Relaxed structures: CaAu4Al8Si

In CaAu4Al8Si, one Au atom in 8 (site 4 of 4) was replaced by Ag or Pt. All runs used one cell of 28 atoms, in which the atoms and the lattice relaxed.

CaAu4Al8Si (P4mm), relaxed in HSE06:
{"group": "P4mm", "cell": {"a": 4.218, "c": 14.613}, "sites": [["Al", "2c", 0, 0.5, 0.1871], ["Al", "2c", 0, 0.5, 0.3912], ["Al", "2c", 0, 0.5, 0.6015], ["Al", "2c", 0, 0.5, 0.8079], ["Au", "1a", 0, 0, 0.2867], ["Au", "1a", 0, 0, 0.7037], ["Au", "1b", 0.5, 0.5, 0.4958], ["Au", "1b", 0.5, 0.5, 0.9128], ["Ca", "1a", 0, 0, 0.9992], ["Si", "1b", 0.5, 0.5, 0.0815]]}

CaAu4Al8Si (P4mm), relaxed in HISS:
{"group": "P4mm", "cell": {"a": 4.206, "c": 14.599}, "sites": [["Al", "2c", 0, 0.5, 0.1875], ["Al", "2c", 0, 0.5, 0.3911], ["Al", "2c", 0, 0.5, 0.6015], ["Al", "2c", 0, 0.5, 0.8073], ["Au", "1a", 0, 0, 0.4957], ["Au", "1a", 0, 0, 0.9134], ["Au", "1b", 0.5, 0.5, 0.2867], ["Au", "1b", 0.5, 0.5, 0.7036], ["Ca", "1b", 0.5, 0.5, 0.999], ["Si", "1a", 0, 0, 0.082]]}

Ag substituting for Au (site 4 of 4) in CaAu4Al8Si (P4mm), 1 in 8, relaxed in r2SCAN:
{"group": "I4mm", "cell": {"a": 5.963, "c": 29.229}, "sites": [["Ag", "2a", 0, 0, 0.4571], ["Al", "8c", 0.2491, 0.2491, 0.9036], ["Al", "8c", 0.2497, 0.2497, 0.0937], ["Al", "8c", 0.2498, 0.2498, 0.8004], ["Al", "8c", 0.2499, 0.2499, 0.6957], ["Au", "2a", 0, 0, 0.2479], ["Au", "2a", 0, 0, 0.7478], ["Au", "2a", 0, 0, 0.9561], ["Au", "4b", 0, 0.5, 0.1436], ["Au", "4b", 0, 0.5, 0.3514], ["Ca", "4b", 0, 0.5, 0.4997], ["Si", "2a", 0, 0, 0.0406], ["Si", "2a", 0, 0, 0.542]]}

Ag substituting for Au (site 4 of 4) in CaAu4Al8Si (P4mm), 1 in 8, relaxed in PBEsol:
{"group": "I4mm", "cell": {"a": 5.954, "c": 29.102}, "sites": [["Ag", "2a", 0, 0, 0.4572], ["Al", "8c", 0.2494, 0.2494, 0.9043], ["Al", "8c", 0.2497, 0.2497, 0.093], ["Al", "8c", 0.2498, 0.2498, 0.8005], ["Al", "8c", 0.2499, 0.2499, 0.6956], ["Au", "2a", 0, 0, 0.2478], ["Au", "2a", 0, 0, 0.7477], ["Au", "2a", 0, 0, 0.9563], ["Au", "4b", 0, 0.5, 0.1433], ["Au", "4b", 0, 0.5, 0.3517], ["Ca", "4b", 0, 0.5, 0.0007], ["Si", "2a", 0, 0, 0.0401], ["Si", "2a", 0, 0, 0.5413]]}

Ag substituting for Au (site 4 of 4) in CaAu4Al8Si (P4mm), 1 in 8, relaxed in HSE06:
{"group": "I4mm", "cell": {"a": 5.962, "c": 29.362}, "sites": [["Ag", "2a", 0, 0, 0.4575], ["Al", "8c", 0.2488, 0.2488, 0.9032], ["Al", "8c", 0.2497, 0.2497, 0.8003], ["Al", "8c", 0.2497, 0.2497, 0.094], ["Al", "8c", 0.2498, 0.2498, 0.6956], ["Au", "2a", 0, 0, 0.2478], ["Au", "2a", 0, 0, 0.7477], ["Au", "2a", 0, 0, 0.9564], ["Au", "4b", 0, 0.5, 0.1436], ["Au", "4b", 0, 0.5, 0.3512], ["Ca", "4b", 0, 0.5, 0.0001], ["Si", "2a", 0, 0, 0.0409], ["Si", "2a", 0, 0, 0.5423]]}

Pt substituting for Au (site 4 of 4) in CaAu4Al8Si (P4mm), 1 in 8, relaxed in r2SCAN:
{"group": "I4mm", "cell": {"a": 5.962, "c": 29.013}, "sites": [["Al", "8c", 0.2439, 0.2439, 0.4054], ["Al", "8c", 0.2486, 0.2486, 0.5928], ["Al", "8c", 0.2498, 0.2498, 0.1958], ["Al", "8c", 0.25, 0.25, 0.8012], ["Au", "2a", 0, 0, 0.2481], ["Au", "2a", 0, 0, 0.7481], ["Au", "2a", 0, 0, 0.9555], ["Au", "4b", 0, 0.5, 0.1434], ["Au", "4b", 0, 0.5, 0.3524], ["Ca", "4b", 0, 0.5, 0.4985], ["Pt", "2a", 0, 0, 0.4556], ["Si", "2a", 0, 0, 0.0405], ["Si", "2a", 0, 0, 0.538]]}

Pt substituting for Au (site 4 of 4) in CaAu4Al8Si (P4mm), 1 in 8, relaxed in PBEsol:
{"group": "I4mm", "cell": {"a": 5.947, "c": 28.962}, "sites": [["Al", "8c", 0.2445, 0.2445, 0.4058], ["Al", "8c", 0.2485, 0.2485, 0.5922], ["Al", "8c", 0.2498, 0.2498, 0.1957], ["Al", "8c", 0.25, 0.25, 0.8012], ["Au", "2a", 0, 0, 0.248], ["Au", "2a", 0, 0, 0.748], ["Au", "2a", 0, 0, 0.9558], ["Au", "4b", 0, 0.5, 0.1431], ["Au", "4b", 0, 0.5, 0.3527], ["Ca", "4b", 0, 0.5, 0.4991], ["Pt", "2a", 0, 0, 0.4557], ["Si", "2a", 0, 0, 0.04], ["Si", "2a", 0, 0, 0.5376]]}

Pt substituting for Au (site 4 of 4) in CaAu4Al8Si (P4mm), 1 in 8, relaxed in HSE06:
{"group": "I4mm", "cell": {"a": 5.966, "c": 29.051}, "sites": [["Al", "8c", 0.2435, 0.2435, 0.4052], ["Al", "8c", 0.2486, 0.2486, 0.5929], ["Al", "8c", 0.2498, 0.2498, 0.1957], ["Al", "8c", 0.2499, 0.2499, 0.3013], ["Au", "2a", 0, 0, 0.2481], ["Au", "2a", 0, 0, 0.7481], ["Au", "2a", 0, 0, 0.9556], ["Au", "4b", 0, 0.5, 0.1434], ["Au", "4b", 0, 0.5, 0.3524], ["Ca", "4b", 0, 0.5, 0.4986], ["Pt", "2a", 0, 0, 0.4556], ["Si", "2a", 0, 0, 0.0406], ["Si", "2a", 0, 0, 0.538]]}

Pt substituting for Au (site 4 of 4) in CaAu4Al8Si (P4mm), 1 in 8, relaxed in HISS:
{"group": "I4mm", "cell": {"a": 5.953, "c": 28.994}, "sites": [["Al", "8c", 0.2432, 0.2432, 0.405], ["Al", "8c", 0.2486, 0.2486, 0.5931], ["Al", "8c", 0.2497, 0.2497, 0.1956], ["Al", "8c", 0.2499, 0.2499, 0.3014], ["Au", "2a", 0, 0, 0.2481], ["Au", "2a", 0, 0, 0.7481], ["Au", "2a", 0, 0, 0.9558], ["Au", "4b", 0, 0.5, 0.1434], ["Au", "4b", 0, 0.5, 0.3523], ["Ca", "4b", 0, 0.5, 0.4983], ["Pt", "2a", 0, 0, 0.4558], ["Si", "2a", 0, 0, 0.0408], ["Si", "2a", 0, 0, 0.5381]]}
